Relaxed structures from a DFT study of interstitial H in amorphous InGaZnO4 of low density (5.24 g/cm³)

They can include metastable forms and reference structures, such as a clean host or a free molecule. Learned potentials proposed many of the starting structures, and made any amorphous part.

A periodic cell (24 Ga, 1 H, 24 In, 96 O and 24 Zn atoms, charge -1), relaxed in r2SCAN:
169
Lattice="13.1922 0 0 0 13.1922 0 0 0 13.1922" pbc="T T T"
O 3.684 1.854 0.028
O 11.498 2.669 0.37
O 9.886 6.699 0.376
O 5.927 8.297 0.419
Ga 8.232 0.723 0.456
O 12.336 11.674 0.469
O 2.737 12.659 0.49
In 11.598 0.451 0.58
Zn 12.939 3.94 0.76
O 0.514 0.795 1
O 7.194 5.371 0.96
Ga 9.905 3.318 1.102
O 12.911 5.911 1.213
O 1.597 9.773 1.401
Zn 7.212 11.141 1.412
O 8.523 2.217 1.484
In 1.059 11.811 1.489
O 5.372 12.124 1.637
O 3.252 4.533 1.799
Zn 4.448 6.121 1.837
O 8.35 12.663 1.803
In 4.083 0.58 1.965
In 10.909 6.47 2.163
O 2.773 7.202 2.241
Zn 5.914 8.566 2.338
Zn 1.014 2.079 2.356
O 10.299 4.466 2.472
In 1.489 5.605 2.504
O 10.97 0.375 2.616
Ga 7.494 5.858 2.665
O 4.282 9.545 2.734
O 0.387 3.819 2.792
Ga 2.566 8.95 2.772
O 5.471 1.949 2.923
O 7.232 9.872 2.883
O 2.769 1.829 2.994
Zn 7.347 2.383 2.993
Zn 4.068 3.311 3.093
O 5.83 6.679 3.053
O 8.948 6.908 3.18
O 0.166 11.875 3.383
O 3.124 12.353 3.432
Ga 9.265 13.129 3.369
O 7.308 4.254 3.583
O 11.944 7.562 3.627
In 4.886 11.253 3.685
Ga 12.305 0.098 3.876
Zn 8.351 8.69 3.964
O 0.378 1.418 4.193
O 8.663 1.448 4.288
Zn 10 4.595 4.36
O 1.757 9.223 4.433
O 6.14 12.775 4.373
O 1.285 6.136 4.516
O 9.188 11.717 4.573
O 4.135 4.373 4.656
Zn 11.465 9.033 4.655
In 2.285 0.511 4.768
Zn 5.047 6.032 4.795
Zn 5.465 1.269 4.932
In 0.031 3.398 4.942
O 11.822 4.954 4.926
Ga 12.73 6.501 4.942
Zn 0.775 10.819 4.925
O 11.371 0.089 5.405
Ga 7.221 4.131 5.403
O 4.247 7.659 5.395
O 7.241 8.073 5.444
O 9.729 9.11 5.374
In 7.325 11.52 5.547
O 5.531 10.428 5.567
O 3.738 1.61 5.74
In 2.242 7.614 5.682
O 8.911 4.762 5.835
O 12.254 10.276 5.835
O 6.713 2.48 5.947
Zn 10.667 11.533 5.88
Ga 5.627 8.67 6.021
Ga 8.253 1.462 6.119
Ga 3.462 3.427 6.09
O 1.431 12.264 6.078
O 1.656 3.705 6.194
O 6.346 5.542 6.202
Zn 8.112 6.532 6.219
O 0.002 7.456 6.487
O 12.379 2.777 6.794
O 7.679 13.104 6.868
In 11.383 1.093 7.215
Ga 9.298 9.039 7.156
O 9.464 2.178 7.367
O 7.983 10.376 7.438
Zn 12.409 9.162 7.539
O 4.322 3.959 7.584
O 2.496 7.035 7.732
O 8.996 7.319 7.723
O 10.468 12.422 7.759
Zn 0.624 3.427 7.862
O 5.586 8.528 7.895
Ga 1.172 12.206 7.87
Zn 5.989 4.846 7.978
Ga 0.748 6.679 8.1
O 10.618 9.652 8.316
Zn 8.54 12.27 8.314
O 13.083 0.277 8.502
O 0.273 10.688 8.561
Ga 9.175 3.421 8.738
Ga 6.791 9.65 8.716
O 7.725 4.585 8.795
O 2.699 12.588 8.786
O 0.144 5.163 8.871
In 4.078 7.689 9.114
O 12.986 7.913 9.104
O 1.797 2.84 9.257
O 2.955 9.464 9.271
In 11.605 11.531 9.252
In 3.714 3.902 9.533
O 10.271 4.803 9.517
O 4.978 5.783 9.462
In 8.727 6.397 9.572
O 6.013 11.049 9.556
Zn 2.716 1.105 9.673
In 3.979 11.336 9.766
O 4.389 1.978 9.878
Zn 11.838 6.226 9.904
O 7.867 8.757 9.905
In 1.039 9.262 10.133
O 9.537 2.276 10.221
Zn 9.806 9.311 10.209
O 8.593 12.463 10.192
Ga 13.016 0.97 10.268
O 12.463 2.682 10.465
O 10.379 7.357 10.637
O 11.502 13.158 10.655
Ga 9.721 0.553 10.85
In 0.815 4.068 10.825
O 11.464 10.244 10.851
O 2.686 4.875 11.066
O 5.061 8.035 11.112
Zn 6.86 12.188 11.113
O 1.394 0.688 11.187
O 4.786 12.77 11.249
In 10.843 3.665 11.289
H 4.214 9.552 11.41
In 5.663 5.776 11.463
O 7.67 6.37 11.455
O 12.399 5.267 11.62
In 5.266 1.669 11.696
O 1.311 7.763 11.736
O 3.648 10.318 11.677
O 5.229 3.779 11.849
O 0.951 10.366 11.931
In 7.079 8.911 11.952
O 6.987 0.718 12.344
O 9.092 9.314 12.259
Ga 10.343 8.035 12.42
Ga 12.348 10.297 12.462
O 9.811 0.544 12.696
O 9.388 4.097 12.676
Zn 13.102 6.877 12.687
O 6.641 10.901 12.653
Ga 1.905 1.177 12.895
O 1.303 3.189 12.895
In 3.363 4.061 12.927
Ga 4.218 7.95 12.919
Ga 2.084 9.095 12.871
Ga 8.476 5.65 12.966
In 4.585 11.635 12.995
O 4.337 6.084 13.069
O 11.966 8.555 13.08

A periodic cell (24 Ga, 1 H, 24 In, 96 O and 24 Zn atoms, charge -1), relaxed in HSE06:
169
Lattice="13.1922 0 0 0 13.1922 0 0 0 13.1922" pbc="T T T"
O 3.681 1.849 0.035
Ga 8.244 0.735 0.447
O 11.511 2.648 0.431
O 9.904 6.665 0.355
O 5.902 8.313 0.391
O 12.335 11.679 0.449
O 2.731 12.66 0.511
In 11.595 0.449 0.606
Zn 12.947 3.924 0.784
O 7.212 5.372 0.942
O 0.511 0.792 1.001
Ga 9.92 3.316 1.114
O 12.912 5.899 1.225
O 1.587 9.778 1.399
Zn 7.21 11.158 1.408
O 8.53 2.222 1.479
In 1.04 11.806 1.463
O 5.357 12.123 1.63
O 3.251 4.539 1.788
Zn 4.43 6.139 1.81
O 8.358 12.675 1.795
In 4.083 0.571 1.986
In 10.887 6.465 2.159
O 2.751 7.208 2.221
Zn 5.897 8.574 2.311
Zn 1.025 2.062 2.37
O 10.301 4.471 2.482
In 1.491 5.603 2.503
O 10.978 0.34 2.631
Ga 7.489 5.86 2.646
O 0.414 3.812 2.81
Ga 2.561 8.952 2.765
O 4.273 9.547 2.753
O 5.47 1.944 2.926
O 7.226 9.865 2.859
O 2.777 1.817 3.002
Zn 7.346 2.391 2.982
O 5.823 6.676 3.026
Zn 4.062 3.31 3.09
O 8.934 6.924 3.136
O 0.195 11.879 3.371
Ga 9.263 13.118 3.37
O 3.168 12.368 3.471
O 7.304 4.263 3.573
O 11.912 7.523 3.642
In 4.901 11.247 3.687
Ga 12.322 0.083 3.881
Zn 8.331 8.683 3.958
O 0.393 1.403 4.205
O 8.672 1.441 4.283
Zn 10.045 4.578 4.381
O 1.766 9.215 4.434
O 6.14 12.767 4.382
O 1.295 6.159 4.5
O 9.177 11.72 4.587
O 4.133 4.377 4.653
Zn 11.437 9.006 4.659
In 2.297 0.5 4.783
Zn 5.064 6.035 4.786
Zn 5.465 1.269 4.934
In 0.056 3.374 4.95
Ga 12.742 6.483 4.941
Zn 0.78 10.814 4.923
O 11.859 4.924 4.951
O 11.396 0.07 5.41
Ga 7.234 4.134 5.388
O 4.252 7.649 5.415
O 7.224 8.05 5.433
O 9.709 9.091 5.388
O 5.553 10.425 5.559
In 7.321 11.542 5.565
O 3.732 1.616 5.739
In 2.252 7.614 5.673
O 8.913 4.777 5.817
O 12.251 10.256 5.814
O 6.735 2.484 5.93
Zn 10.671 11.525 5.882
Ga 5.629 8.673 6.022
Ga 8.265 1.463 6.111
Ga 3.463 3.433 6.083
O 1.44 12.256 6.089
O 1.66 3.722 6.196
O 6.348 5.521 6.203
Zn 8.1 6.531 6.237
O 13.19 7.442 6.482
O 12.401 2.745 6.788
O 7.686 13.118 6.872
In 11.401 1.075 7.208
Ga 9.284 9.038 7.169
O 9.486 2.17 7.354
O 7.981 10.382 7.442
Zn 12.409 9.17 7.539
O 4.314 3.944 7.589
O 2.494 7.063 7.725
O 8.94 7.335 7.759
O 10.485 12.417 7.765
Zn 0.622 3.444 7.862
O 5.586 8.551 7.897
Ga 1.174 12.21 7.879
Zn 5.986 4.825 7.979
Ga 0.752 6.688 8.089
O 10.616 9.645 8.311
Zn 8.553 12.285 8.314
O 13.096 0.286 8.503
O 0.269 10.697 8.576
Ga 9.18 3.399 8.729
Ga 6.779 9.682 8.72
O 7.738 4.561 8.779
O 2.7 12.591 8.795
O 0.159 5.177 8.869
In 4.093 7.695 9.103
O 13.003 7.923 9.1
O 1.784 2.841 9.264
O 2.966 9.46 9.287
In 11.604 11.521 9.258
In 3.686 3.904 9.518
O 10.278 4.792 9.498
O 4.962 5.775 9.463
O 5.994 11.096 9.52
In 8.742 6.353 9.571
Zn 2.725 1.109 9.688
In 3.979 11.35 9.765
O 4.382 2.011 9.912
Zn 11.853 6.24 9.905
O 7.84 8.827 9.938
In 1.065 9.247 10.132
O 9.551 2.277 10.217
Zn 9.778 9.308 10.217
O 8.584 12.498 10.19
Ga 13.021 0.969 10.268
O 12.469 2.675 10.506
O 10.363 7.354 10.632
O 11.503 13.16 10.627
In 0.815 4.058 10.839
Ga 9.733 0.556 10.853
O 11.396 10.277 10.868
O 2.686 4.841 11.072
O 5.058 8.035 11.088
Zn 6.847 12.22 11.103
O 1.393 0.697 11.196
In 10.846 3.677 11.265
O 4.784 12.798 11.251
O 7.674 6.306 11.42
H 4.196 9.582 11.409
In 5.659 5.768 11.454
O 12.401 5.263 11.603
In 5.269 1.69 11.716
O 1.286 7.76 11.743
O 3.653 10.357 11.666
O 5.246 3.786 11.902
O 0.927 10.346 11.915
In 7.058 8.951 11.958
O 6.989 0.745 12.349
O 9.061 9.283 12.301
Ga 10.323 8.026 12.421
Ga 12.326 10.293 12.449
O 6.626 10.927 12.642
O 9.828 0.547 12.697
O 9.427 4.085 12.678
Zn 13.083 6.871 12.701
Ga 1.904 1.181 12.904
O 1.311 3.19 12.906
In 3.371 4.054 12.93
Ga 8.486 5.626 12.943
Ga 4.205 7.955 12.874
Ga 2.061 9.084 12.876
O 4.331 6.094 13.043
In 4.578 11.665 12.985
O 11.944 8.557 13.068

A periodic cell (24 Ga, 1 H, 24 In, 96 O and 24 Zn atoms, charge -1), relaxed in r2SCAN:
169
Lattice="13.1922 0 0 0 13.1922 0 0 0 13.1922" pbc="T T T"
O 3.595 1.86 0.036
O 6.053 9.035 0.133
In 4.176 11.226 0.18
H 6.845 11.476 0.25
O 11.407 2.707 0.265
Ga 8.152 0.458 0.401
O 12.196 11.789 0.375
In 11.515 0.568 0.548
O 10.05 6.901 0.471
Ga 10.058 8.8 0.589
O 2.589 12.641 0.551
Zn 12.858 3.987 0.676
O 7.25 5.762 0.756
O 0.425 0.876 0.986
Ga 9.778 3.293 1.033
O 12.78 5.916 1.186
O 8.433 2.109 1.339
O 1.392 9.843 1.437
In 0.852 11.887 1.42
O 5.435 12.221 1.442
O 3.238 4.693 1.706
Zn 4.312 6.378 1.653
In 4.089 0.589 1.915
O 8.524 12.674 1.916
O 2.628 7.368 2.044
Zn 5.923 8.696 2.077
Zn 0.991 2.143 2.339
In 10.842 6.302 2.301
O 4.227 9.754 2.304
In 1.391 5.718 2.396
O 10.041 9.476 2.35
O 10.23 4.298 2.503
Ga 7.38 5.895 2.541
Zn 8.669 10.859 2.505
O 11.057 0.572 2.612
Ga 2.558 9.081 2.705
Zn 7.29 2.406 2.845
O 0.379 3.882 2.766
O 2.753 1.853 2.906
O 5.426 1.987 2.869
O 5.745 6.838 2.879
Zn 4.009 3.375 3.021
O 7.11 9.865 3.061
O 8.861 6.765 3.223
Ga 9.38 0.207 3.418
O 7.081 4.287 3.414
O 0.26 12.001 3.388
In 5.179 11.271 3.478
O 3.374 12.384 3.458
O 11.847 7.515 3.648
Ga 12.358 0.191 3.875
Zn 8.31 8.507 3.986
Zn 11.12 9.254 4.037
O 0.437 1.475 4.224
O 8.727 1.689 4.273
O 6.317 12.824 4.305
Zn 10.019 4.409 4.409
O 1.253 6.205 4.423
O 1.871 9.291 4.4
O 9.171 11.78 4.381
O 4.102 4.437 4.595
In 2.312 0.443 4.699
Zn 5.056 6.109 4.696
Zn 5.439 1.226 4.851
In 0.093 3.465 4.934
O 11.817 4.96 4.944
Ga 12.693 6.555 4.932
Zn 0.733 10.791 4.88
Ga 7.114 4.107 5.242
O 11.274 0.065 5.295
O 9.62 9.268 5.339
O 4.279 7.722 5.382
O 7.196 7.963 5.459
O 12.179 10.157 5.5
O 5.564 10.449 5.476
O 3.717 1.623 5.64
In 2.267 7.619 5.608
In 7.36 11.51 5.561
Zn 10.651 11.425 5.738
O 8.802 4.68 5.754
O 6.667 2.465 5.88
Ga 3.475 3.435 6.027
Ga 8.234 1.506 6.084
O 6.257 5.465 6.147
Ga 5.669 8.729 6.061
O 1.426 12.226 6.056
O 1.687 3.823 6.21
Zn 8.028 6.427 6.267
O 0.087 7.446 6.473
O 12.454 2.68 6.75
O 7.757 13.107 6.805
In 11.414 1.006 7.139
Ga 9.255 9.011 7.105
O 9.518 2.091 7.316
Zn 12.431 9.131 7.258
O 7.973 10.35 7.502
O 4.356 3.723 7.58
O 10.474 12.316 7.622
O 2.555 7.047 7.681
Zn 0.675 3.337 7.844
O 8.799 7.348 7.766
Zn 6.005 4.66 7.913
O 5.667 8.59 7.94
Ga 1.213 12.124 7.856
Ga 0.819 6.634 8.074
O 10.718 9.515 8.156
Zn 8.552 12.226 8.278
O 0.265 10.575 8.443
O 13.095 0.181 8.47
Ga 9.204 3.26 8.708
O 7.758 4.423 8.691
O 0.22 5.098 8.828
Ga 6.874 9.641 8.927
O 2.694 12.427 8.883
In 4.166 7.569 9.014
O 13.03 7.815 9.093
In 11.587 11.448 9.122
O 1.819 2.73 9.259
O 10.359 4.597 9.379
O 4.994 5.585 9.409
In 3.721 3.779 9.525
In 8.841 6.145 9.476
O 2.98 9.322 9.531
O 5.976 11.109 9.51
Zn 2.683 0.967 9.736
Zn 11.889 6.101 9.813
In 3.957 11.123 9.906
Zn 10.111 8.915 10.014
O 4.347 1.841 10.072
In 0.987 9.164 10.117
O 8.463 12.526 10.116
Ga 12.968 0.9 10.23
O 8.12 9.198 10.221
O 9.491 2.225 10.26
O 12.451 2.618 10.44
O 10.412 7.12 10.461
O 11.441 13.091 10.536
O 5.322 7.91 10.734
Ga 9.668 0.482 10.813
In 0.79 4.016 10.797
O 11.204 10.31 10.788
O 2.667 4.837 11.016
Zn 6.705 12.231 11.056
O 1.32 0.629 11.211
In 10.815 3.612 11.277
O 7.783 6.263 11.283
In 5.78 5.768 11.401
O 12.361 5.187 11.608
O 4.642 12.191 11.563
O 0.762 10.432 11.791
In 5.241 1.745 11.882
O 1.016 7.743 11.915
O 5.189 3.852 11.992
O 6.939 0.769 12.253
In 7.93 9.365 12.332
Ga 12.155 10.447 12.326
Ga 4.672 8.239 12.39
O 3.354 9.502 12.551
O 9.753 0.456 12.653
O 9.436 4.272 12.691
Zn 12.535 6.953 12.653
O 7.513 11.428 12.731
Ga 1.823 1.195 12.894
O 1.257 3.202 12.877
In 3.282 4.122 12.896
Ga 8.674 5.927 12.861
O 4.418 6.486 12.918
Ga 1.568 9.122 12.947
O 11.813 8.832 13.167

A periodic cell (24 Ga, 1 H, 24 In, 96 O and 24 Zn atoms, charge -1), relaxed in HSE06:
169
Lattice="13.1922 0 0 0 13.1922 0 0 0 13.1922" pbc="T T T"
O 3.596 1.854 0.03
In 4.117 11.354 0.04
O 6.139 8.949 0.153
H 6.797 11.479 0.216
O 11.402 2.694 0.287
O 12.213 11.799 0.345
Ga 8.159 0.482 0.397
O 10.018 6.923 0.477
O 2.545 12.673 0.534
In 11.505 0.564 0.561
Ga 10.085 8.816 0.574
Zn 12.853 3.972 0.698
O 7.272 5.684 0.772
O 0.408 0.882 0.99
Ga 9.787 3.31 1.039
O 12.783 5.906 1.193
O 8.446 2.121 1.335
O 1.43 9.866 1.436
In 0.838 11.889 1.42
O 5.348 12.183 1.414
Zn 4.289 6.385 1.65
O 3.221 4.692 1.704
In 4.083 0.589 1.929
O 8.512 12.669 1.9
O 2.59 7.358 2.035
Zn 5.947 8.691 2.1
In 10.821 6.316 2.282
O 10.084 9.496 2.325
Zn 0.994 2.134 2.351
In 1.382 5.71 2.412
O 4.253 9.665 2.436
O 10.242 4.316 2.506
Ga 7.375 5.875 2.546
Zn 8.678 10.842 2.501
O 11.047 0.544 2.615
Ga 2.555 9.061 2.721
Zn 7.291 2.412 2.836
O 0.385 3.877 2.784
O 2.757 1.85 2.909
O 5.426 1.978 2.86
O 5.741 6.805 2.877
Zn 4.01 3.376 3.022
O 7.136 9.855 3.088
O 8.85 6.758 3.217
Ga 9.367 0.186 3.408
O 7.094 4.275 3.435
O 0.233 11.986 3.371
In 5.124 11.25 3.484
O 3.346 12.393 3.453
O 11.828 7.476 3.657
Ga 12.352 0.18 3.875
Zn 8.295 8.483 4.014
Zn 11.117 9.231 4.03
O 0.436 1.458 4.224
O 8.713 1.653 4.272
O 6.27 12.791 4.285
Zn 10.048 4.442 4.422
O 1.256 6.22 4.428
O 1.856 9.273 4.411
O 9.164 11.77 4.384
O 4.099 4.428 4.602
In 2.315 0.448 4.706
Zn 5.068 6.1 4.708
Zn 5.446 1.221 4.848
In 0.094 3.44 4.942
Ga 12.699 6.543 4.941
Zn 0.729 10.791 4.87
O 11.844 4.942 4.981
O 11.281 0.061 5.301
Ga 7.134 4.093 5.255
O 9.627 9.225 5.342
O 4.272 7.695 5.425
O 7.172 7.938 5.475
O 12.173 10.157 5.492
O 5.56 10.44 5.485
In 7.34 11.504 5.529
O 3.717 1.616 5.637
In 2.267 7.618 5.619
Zn 10.652 11.426 5.739
O 8.812 4.682 5.756
O 6.68 2.451 5.879
Ga 3.475 3.426 6.026
O 1.425 12.232 6.043
Ga 8.239 1.488 6.084
Ga 5.658 8.724 6.069
O 1.684 3.798 6.201
O 6.263 5.435 6.16
Zn 8.017 6.416 6.296
O 0.082 7.442 6.481
O 12.453 2.66 6.748
O 7.752 13.083 6.777
In 11.409 1 7.135
Ga 9.26 8.997 7.106
O 9.51 2.072 7.33
Zn 12.432 9.143 7.252
O 7.984 10.336 7.49
O 4.338 3.721 7.586
O 10.484 12.314 7.629
O 2.549 7.073 7.697
Zn 0.662 3.356 7.841
O 8.783 7.349 7.789
Ga 1.204 12.15 7.84
Zn 5.993 4.649 7.928
O 5.661 8.601 7.95
Ga 0.817 6.655 8.083
O 10.72 9.515 8.149
Zn 8.55 12.213 8.258
O 0.271 10.6 8.444
O 13.095 0.2 8.461
Ga 9.198 3.25 8.718
O 7.759 4.414 8.696
O 0.227 5.116 8.827
O 2.703 12.467 8.833
Ga 6.891 9.64 8.918
In 4.169 7.583 9.017
O 13.056 7.839 9.11
In 11.595 11.448 9.118
O 1.806 2.745 9.264
O 10.352 4.588 9.382
O 4.97 5.588 9.419
In 3.688 3.798 9.513
In 8.837 6.13 9.484
O 2.995 9.35 9.526
O 5.995 11.124 9.46
Zn 2.701 0.984 9.751
Zn 11.889 6.105 9.813
In 3.985 11.153 9.779
Zn 10.114 8.921 10.014
O 4.349 1.896 10.096
In 1.016 9.178 10.118
O 8.45 12.576 10.089
Ga 12.969 0.908 10.222
O 8.118 9.218 10.231
O 9.496 2.235 10.277
O 10.4 7.119 10.428
O 12.452 2.62 10.468
O 11.44 13.099 10.507
O 5.304 7.911 10.737
Ga 9.677 0.488 10.808
In 0.787 4.013 10.805
O 11.226 10.317 10.78
O 2.663 4.808 11.04
Zn 6.699 12.265 11.017
O 1.318 0.648 11.203
In 10.82 3.626 11.271
O 7.769 6.229 11.281
In 5.757 5.784 11.404
O 4.608 12.237 11.441
O 12.379 5.196 11.595
O 0.788 10.429 11.789
In 5.258 1.812 11.89
O 1.068 7.766 11.92
O 5.196 3.886 12.056
O 6.905 0.776 12.287
In 7.957 9.393 12.336
Ga 12.179 10.441 12.315
Ga 4.718 8.263 12.411
O 9.756 0.442 12.649
O 3.407 9.53 12.599
O 9.481 4.293 12.697
Zn 12.609 6.952 12.666
O 7.445 11.42 12.686
Ga 1.805 1.21 12.893
O 1.254 3.196 12.887
In 3.274 4.103 12.912
Ga 8.663 5.921 12.862
O 4.427 6.515 12.921
Ga 1.615 9.14 12.952
O 11.838 8.828 13.151

A periodic cell (24 Ga, 24 In, 96 O and 24 Zn atoms), relaxed in r2SCAN:
168
Lattice="13.1922 0 0 0 13.1922 0 0 0 13.1922" pbc="T T T"
O 3.604 1.864 0.049
O 5.833 9.094 0.121
In 4.274 11.156 0.249
O 11.372 2.723 0.26
O 10.08 6.988 0.445
O 12.205 11.825 0.383
Ga 8.147 0.561 0.475
O 2.614 12.634 0.547
In 11.499 0.582 0.584
Zn 12.849 3.981 0.714
O 7.222 5.843 0.692
Ga 10.194 8.855 0.699
O 0.422 0.902 1.015
Ga 9.757 3.336 1.027
O 12.75 5.932 1.171
O 8.367 2.197 1.332
O 1.301 9.87 1.478
In 0.863 11.931 1.456
O 5.439 12.268 1.489
O 3.205 4.701 1.74
Zn 4.243 6.383 1.677
Zn 8.392 10.666 1.798
In 4.078 0.594 1.948
O 8.489 12.593 1.855
O 2.583 7.405 2.027
Zn 5.842 8.694 2.096
In 10.844 6.342 2.309
O 4.17 9.802 2.298
Zn 0.998 2.179 2.365
In 1.35 5.756 2.4
O 10.014 9.523 2.411
O 10.227 4.333 2.486
Ga 7.353 5.914 2.508
O 11.004 0.501 2.637
Ga 2.505 9.114 2.715
O 0.351 3.914 2.76
O 5.71 6.831 2.834
O 2.756 1.881 2.928
O 5.429 2.01 2.875
Zn 7.307 2.384 2.95
O 7.067 9.891 2.965
Zn 4.024 3.394 3.053
O 8.848 6.792 3.128
Ga 9.327 0.015 3.425
O 7.101 4.317 3.413
O 0.287 12.083 3.427
In 5.197 11.309 3.479
O 3.378 12.415 3.506
O 11.902 7.579 3.596
Ga 12.346 0.258 3.893
Zn 8.351 8.6 3.885
Zn 11.121 9.322 4.047
O 0.43 1.545 4.244
O 8.71 1.569 4.24
O 6.342 12.87 4.305
Zn 10.015 4.481 4.397
O 1.241 6.207 4.434
O 1.826 9.313 4.412
O 4.16 4.451 4.627
O 9.227 11.738 4.558
In 2.304 0.486 4.725
Zn 5.081 6.143 4.7
Zn 5.434 1.249 4.868
O 11.812 5.018 4.929
Ga 12.681 6.62 4.922
Zn 0.733 10.844 4.9
In 0.105 3.535 4.961
O 7.104 7.937 5.247
Ga 7.111 4.172 5.252
O 4.243 7.757 5.299
O 9.692 8.932 5.317
O 11.348 0.151 5.37
O 12.166 10.22 5.529
O 5.576 10.486 5.464
In 2.252 7.635 5.61
In 7.37 11.566 5.567
O 3.725 1.657 5.676
O 8.804 4.754 5.745
O 6.695 2.509 5.848
Zn 10.732 11.546 5.818
Ga 5.649 8.742 5.956
Ga 8.241 1.516 6.067
Ga 3.51 3.471 6.06
O 1.451 12.258 6.091
O 1.72 3.865 6.23
O 6.269 5.521 6.189
Zn 8.046 6.54 6.157
O 0.105 7.473 6.481
O 12.479 2.767 6.797
O 7.705 13.165 6.857
Ga 9.346 9.013 7.074
In 11.432 1.104 7.192
O 9.503 2.151 7.318
Zn 12.467 9.162 7.255
O 8.058 10.389 7.382
O 4.387 3.791 7.624
O 2.59 7.061 7.688
O 8.739 7.393 7.74
O 10.49 12.413 7.695
Zn 0.736 3.366 7.869
Zn 6.034 4.736 7.949
O 5.669 8.582 7.853
Ga 1.247 12.146 7.886
Ga 0.851 6.646 8.081
O 10.758 9.563 8.147
Zn 8.583 12.292 8.276
O 13.111 0.182 8.517
O 0.307 10.582 8.46
Ga 9.191 3.29 8.736
Ga 6.891 9.708 8.701
O 7.74 4.463 8.82
O 0.265 5.116 8.858
O 2.721 12.421 8.94
In 4.234 7.566 9.015
O 13.042 7.816 9.102
In 11.649 11.503 9.132
O 1.869 2.728 9.285
O 5.973 11.149 9.327
O 10.348 4.633 9.397
In 8.844 6.205 9.445
O 5.048 5.635 9.524
In 3.76 3.767 9.56
O 3.027 9.254 9.578
Zn 2.723 0.97 9.785
Zn 11.898 6.139 9.817
In 3.98 11.07 9.89
Zn 10.12 8.98 9.998
O 8.095 9.195 10.007
In 1.009 9.154 10.128
O 8.436 12.545 10.144
O 4.405 1.832 10.157
Ga 12.987 0.924 10.268
O 9.49 2.235 10.283
O 12.47 2.648 10.431
O 10.393 7.175 10.437
O 11.454 13.127 10.595
Ga 9.677 0.49 10.847
In 0.812 4.036 10.815
O 5.39 8.02 10.848
O 11.13 10.398 10.779
Zn 6.649 12.294 10.862
O 2.717 4.802 11.057
O 1.341 0.643 11.232
In 10.834 3.633 11.277
O 7.776 6.576 11.368
In 5.81 5.747 11.539
O 12.361 5.214 11.591
O 4.802 11.985 11.567
O 0.709 10.471 11.742
O 1.018 7.769 11.93
In 7.344 8.766 11.864
In 5.306 1.759 11.973
O 5.26 3.845 12.128
O 6.9 0.559 12.324
Ga 12.114 10.54 12.287
Ga 4.425 8.226 12.415
Zn 12.548 6.961 12.646
O 3.22 9.561 12.555
O 9.72 0.463 12.688
O 9.412 4.321 12.665
Ga 1.832 1.173 12.925
O 1.243 3.207 12.894
In 3.27 4.084 12.947
Ga 8.724 5.988 12.895
O 4.34 6.469 12.915
Ga 1.438 9.193 12.975
O 11.861 8.899 13.129
O 8.696 9.658 13.183
